Relaxed structures from a DFT study of CHCHCHCHCH adsorbed on Mo(110)

They can include metastable forms and reference structures, such as a clean host or a free molecule. Learned potentials proposed many of the starting structures, and made any amorphous part.

A slab (C5H5Mo64), relaxed in rev-vdW-DF2 with the first 32 atoms held:
74
Lattice="10.9074 0 0 -3.6358 10.2836 0 0 0 22.5" pbc="T T F"
Mo 0 0 6
Mo 2.727 0 6
Mo 5.454 0 6
Mo 8.181 0 6
Mo -0.909 2.571 6
Mo 1.818 2.571 6
Mo 4.545 2.571 6
Mo 7.272 2.571 6
Mo -1.818 5.142 6
Mo 0.909 5.142 6
Mo 3.636 5.142 6
Mo 6.363 5.142 6
Mo -2.727 7.713 6
Mo 0 7.713 6
Mo 2.727 7.713 6
Mo 5.454 7.713 6
Mo 0.909 1.285 8.226
Mo 3.636 1.285 8.226
Mo 6.363 1.285 8.226
Mo 9.089 1.285 8.226
Mo 0 3.856 8.226
Mo 2.727 3.856 8.226
Mo 5.454 3.856 8.226
Mo 8.181 3.856 8.226
Mo -0.909 6.427 8.226
Mo 1.818 6.427 8.226
Mo 4.545 6.427 8.226
Mo 7.272 6.427 8.226
Mo -1.818 8.998 8.226
Mo 0.909 8.998 8.226
Mo 3.636 8.998 8.226
Mo 6.363 8.998 8.226
Mo 5.46 0.026 10.446
Mo 8.184 0.001 10.447
Mo 9.992 2.58 10.439
Mo 9.083 5.125 10.436
Mo 1.835 2.557 10.473
Mo 4.556 2.577 10.452
Mo 7.273 2.57 10.469
Mo 0.901 5.141 10.462
Mo 3.635 5.139 10.455
Mo 6.357 5.137 10.475
Mo -0.022 7.713 10.474
Mo 2.722 7.716 10.467
Mo 5.459 7.714 10.46
Mo 8.186 7.682 10.452
Mo -3.629 10.264 10.47
Mo -0.904 10.267 10.493
Mo 6.388 1.284 12.587
Mo 9.075 1.288 12.608
Mo 0.789 1.374 12.602
Mo 5.441 3.841 12.593
Mo -0.015 3.897 12.609
Mo 2.73 3.854 12.598
Mo 8.198 3.864 12.594
Mo 1.919 6.359 12.599
Mo 4.552 6.426 12.622
Mo 7.282 6.439 12.574
Mo 3.649 8.979 12.606
Mo 6.346 9.003 12.605
Mo 3.631 1.21 12.73
Mo -0.863 6.465 12.653
Mo 1.019 8.96 12.7
Mo -1.859 9.051 12.777
C 1.997 0.407 14.167
C -0.485 8.056 14.156
H 1.119 1.051 14.554
H -0.604 6.99 14.586
C 3.166 0.764 14.905
C 0.554 8.726 14.889
C 0.65 10.156 14.981
H 5.175 0.25 15.494
H 3.18 1.653 15.545
H 1.271 8.148 15.483

A slab (C5H5Mo64), relaxed in rev-vdW-DF2 with the first 32 atoms held:
74
Lattice="10.9074 0 0 -3.6358 10.2836 0 0 0 22.5" pbc="T T F"
Mo 0 0 6
Mo 2.727 0 6
Mo 5.454 0 6
Mo 8.181 0 6
Mo -0.909 2.571 6
Mo 1.818 2.571 6
Mo 4.545 2.571 6
Mo 7.272 2.571 6
Mo -1.818 5.142 6
Mo 0.909 5.142 6
Mo 3.636 5.142 6
Mo 6.363 5.142 6
Mo -2.727 7.713 6
Mo 0 7.713 6
Mo 2.727 7.713 6
Mo 5.454 7.713 6
Mo 0.909 1.285 8.226
Mo 3.636 1.285 8.226
Mo 6.363 1.285 8.226
Mo 9.089 1.285 8.226
Mo 0 3.856 8.226
Mo 2.727 3.856 8.226
Mo 5.454 3.856 8.226
Mo 8.181 3.856 8.226
Mo -0.909 6.427 8.226
Mo 1.818 6.427 8.226
Mo 4.545 6.427 8.226
Mo 7.272 6.427 8.226
Mo -1.818 8.998 8.226
Mo 0.909 8.998 8.226
Mo 3.636 8.998 8.226
Mo 6.363 8.998 8.226
Mo -0.886 2.582 10.435
Mo 1.82 2.568 10.441
Mo 4.531 2.562 10.43
Mo -1.812 5.163 10.445
Mo 2.731 7.698 10.447
Mo 8.171 7.725 10.444
Mo 8.17 0.007 10.488
Mo 10.892 0.009 10.48
Mo 7.278 2.559 10.502
Mo 0.914 5.145 10.463
Mo 3.643 5.136 10.466
Mo 6.372 5.137 10.474
Mo 0.003 7.716 10.47
Mo 5.455 7.712 10.475
Mo -0.917 10.277 10.459
Mo 1.818 10.273 10.463
Mo 0.883 1.282 12.617
Mo 3.614 1.296 12.588
Mo 0.049 3.845 12.579
Mo 8.272 3.834 12.621
Mo 2.756 3.855 12.605
Mo -0.904 6.43 12.574
Mo 1.829 6.437 12.613
Mo 4.478 6.483 12.609
Mo 6.442 8.909 12.604
Mo -1.829 8.98 12.616
Mo 0.894 8.994 12.573
Mo 6.263 1.304 12.689
Mo 5.417 3.843 12.666
Mo 7.261 6.364 12.67
Mo 3.689 9.024 12.653
Mo 9.168 1.299 12.775
C 6.824 4.732 14.094
C 7.551 0.348 14.164
C 6.862 3.279 14.435
C 8.264 2.67 14.648
H 3.898 9.601 14.653
C 8.378 1.25 14.895
H 6.742 5.461 14.929
H 6.159 2.936 15.213
H 8.929 3.287 15.267
H 9.045 0.903 15.692

A slab (C5H5Mo64), relaxed in rev-vdW-DF2 with the first 32 atoms held:
74
Lattice="10.9074 0 0 -3.6358 10.2836 0 0 0 22.5" pbc="T T F"
Mo 0 0 6
Mo 2.727 0 6
Mo 5.454 0 6
Mo 8.181 0 6
Mo -0.909 2.571 6
Mo 1.818 2.571 6
Mo 4.545 2.571 6
Mo 7.272 2.571 6
Mo -1.818 5.142 6
Mo 0.909 5.142 6
Mo 3.636 5.142 6
Mo 6.363 5.142 6
Mo -2.727 7.713 6
Mo 0 7.713 6
Mo 2.727 7.713 6
Mo 5.454 7.713 6
Mo 0.909 1.285 8.226
Mo 3.636 1.285 8.226
Mo 6.363 1.285 8.226
Mo 9.089 1.285 8.226
Mo 0 3.856 8.226
Mo 2.727 3.856 8.226
Mo 5.454 3.856 8.226
Mo 8.181 3.856 8.226
Mo -0.909 6.427 8.226
Mo 1.818 6.427 8.226
Mo 4.545 6.427 8.226
Mo 7.272 6.427 8.226
Mo -1.818 8.998 8.226
Mo 0.909 8.998 8.226
Mo 3.636 8.998 8.226
Mo 6.363 8.998 8.226
Mo 4.549 2.594 10.434
Mo 9.979 2.567 10.437
Mo 3.645 5.163 10.446
Mo 8.154 7.691 10.428
Mo 5.439 0.003 10.475
Mo 1.815 2.576 10.466
Mo 7.267 2.565 10.46
Mo -1.813 5.135 10.47
Mo 0.918 5.139 10.48
Mo 6.357 5.136 10.465
Mo -0.018 7.723 10.483
Mo 2.718 7.708 10.469
Mo 5.451 7.714 10.466
Mo -0.925 10.281 10.465
Mo 4.535 10.275 10.464
Mo 7.266 10.26 10.464
Mo 6.375 1.286 12.6
Mo 9.073 1.316 12.611
Mo 0.826 1.365 12.592
Mo 2.789 3.848 12.634
Mo 5.46 3.854 12.596
Mo 8.181 3.854 12.605
Mo 1.813 6.404 12.646
Mo 4.562 6.422 12.593
Mo -0.94 6.464 12.59
Mo 7.277 6.471 12.601
Mo 0.978 8.944 12.646
Mo 3.63 8.992 12.613
Mo 6.385 9.011 12.608
Mo 3.654 1.24 12.659
Mo -0.032 3.906 12.721
Mo -1.803 9.047 12.706
C -0.482 9.907 14.193
C 1.339 4.271 14.333
C 2.238 1.929 14.448
H 1.154 1.518 14.538
H 0.294 9.218 14.668
C 3.227 0.929 14.814
C 2.308 3.344 14.831
H 1.306 5.232 14.895
H 4.004 1.166 15.549
H 3.026 3.631 15.611

A slab (C5H5Mo64), relaxed in rev-vdW-DF2 with the first 32 atoms held:
74
Lattice="10.9074 0 0 -3.6358 10.2836 0 0 0 22.5" pbc="T T F"
Mo 0 0 6
Mo 2.727 0 6
Mo 5.454 0 6
Mo 8.181 0 6
Mo -0.909 2.571 6
Mo 1.818 2.571 6
Mo 4.545 2.571 6
Mo 7.272 2.571 6
Mo -1.818 5.142 6
Mo 0.909 5.142 6
Mo 3.636 5.142 6
Mo 6.363 5.142 6
Mo -2.727 7.713 6
Mo 0 7.713 6
Mo 2.727 7.713 6
Mo 5.454 7.713 6
Mo 0.909 1.285 8.226
Mo 3.636 1.285 8.226
Mo 6.363 1.285 8.226
Mo 9.089 1.285 8.226
Mo 0 3.856 8.226
Mo 2.727 3.856 8.226
Mo 5.454 3.856 8.226
Mo 8.181 3.856 8.226
Mo -0.909 6.427 8.226
Mo 1.818 6.427 8.226
Mo 4.545 6.427 8.226
Mo 7.272 6.427 8.226
Mo -1.818 8.998 8.226
Mo 0.909 8.998 8.226
Mo 3.636 8.998 8.226
Mo 6.363 8.998 8.226
Mo 4.529 2.564 10.449
Mo -2.726 7.73 10.449
Mo 5.465 7.727 10.45
Mo 0.001 0.024 10.457
Mo 5.458 0.002 10.456
Mo 8.185 0.005 10.458
Mo 1.796 2.562 10.457
Mo 7.274 2.577 10.462
Mo 9.994 2.574 10.458
Mo 0.905 5.136 10.458
Mo 3.626 5.127 10.45
Mo 9.085 5.138 10.462
Mo 6.331 5.164 10.481
Mo -0.001 7.708 10.456
Mo 2.741 7.703 10.487
Mo -0.907 10.282 10.47
Mo 0.899 1.293 12.596
Mo 3.644 1.277 12.585
Mo 6.359 1.283 12.61
Mo 9.079 1.272 12.607
Mo 5.512 3.816 12.645
Mo 8.252 3.806 12.625
Mo 0.009 3.871 12.607
Mo 2.747 3.911 12.623
Mo -0.907 6.432 12.61
Mo 7.329 6.386 12.645
Mo 1.751 6.482 12.612
Mo -1.807 8.994 12.585
Mo 0.894 9.009 12.626
Mo 3.562 9.043 12.612
Mo 6.318 8.962 12.623
Mo 4.48 6.473 12.758
C 4.224 4.837 14.166
C 5.938 7.26 14.166
H 3.25 4.408 14.591
H 6.017 8.322 14.591
C 5.355 4.293 14.854
C 6.645 4.943 14.861
C 6.828 6.376 14.854
H 7.446 4.377 15.356
H 5.251 3.404 15.487
H 7.631 6.771 15.487

A slab (C5H5Mo64), relaxed in rev-vdW-DF2 with the first 32 atoms held:
74
Lattice="10.9074 0 0 -3.6358 10.2836 0 0 0 22.5" pbc="T T F"
Mo 0 0 6
Mo 2.727 0 6
Mo 5.454 0 6
Mo 8.181 0 6
Mo -0.909 2.571 6
Mo 1.818 2.571 6
Mo 4.545 2.571 6
Mo 7.272 2.571 6
Mo -1.818 5.142 6
Mo 0.909 5.142 6
Mo 3.636 5.142 6
Mo 6.363 5.142 6
Mo -2.727 7.713 6
Mo 0 7.713 6
Mo 2.727 7.713 6
Mo 5.454 7.713 6
Mo 0.909 1.285 8.226
Mo 3.636 1.285 8.226
Mo 6.363 1.285 8.226
Mo 9.089 1.285 8.226
Mo 0 3.856 8.226
Mo 2.727 3.856 8.226
Mo 5.454 3.856 8.226
Mo 8.181 3.856 8.226
Mo -0.909 6.427 8.226
Mo 1.818 6.427 8.226
Mo 4.545 6.427 8.226
Mo 7.272 6.427 8.226
Mo -1.818 8.998 8.226
Mo 0.909 8.998 8.226
Mo 3.636 8.998 8.226
Mo 6.363 8.998 8.226
Mo 0.019 0.014 10.432
Mo 0.909 5.143 10.45
Mo 3.616 5.133 10.431
Mo -2.708 7.737 10.445
Mo 5.468 0.003 10.475
Mo 1.813 2.565 10.456
Mo 4.533 2.557 10.455
Mo 7.264 2.569 10.474
Mo 9.989 2.576 10.47
Mo 6.372 5.143 10.475
Mo -1.812 5.153 10.452
Mo 0.015 7.715 10.46
Mo 2.736 7.712 10.48
Mo 5.473 7.699 10.487
Mo -0.899 10.281 10.467
Mo 4.558 10.274 10.479
Mo 0.891 1.246 12.592
Mo 3.612 1.272 12.581
Mo 9.116 1.261 12.6
Mo 0.013 3.848 12.605
Mo 2.703 3.843 12.596
Mo 5.353 3.801 12.578
Mo -0.872 6.415 12.589
Mo 1.802 6.42 12.617
Mo -1.796 8.97 12.582
Mo 0.919 8.993 12.616
Mo 6.42 1.292 12.653
Mo 8.222 3.857 12.688
Mo 4.448 6.39 12.679
Mo 7.29 6.387 12.696
Mo 6.368 8.944 12.661
Mo 3.613 9.014 12.657
C 4.981 8.119 14.14
C 6.707 3.503 14.226
C 6.056 5.941 14.411
C 7.093 4.877 14.597
H 5.008 5.581 14.644
C 6.228 7.413 14.551
H 6.882 2.718 14.981
H 4.418 8.63 14.951
H 7.8 5.032 15.425
H 6.832 7.809 15.383
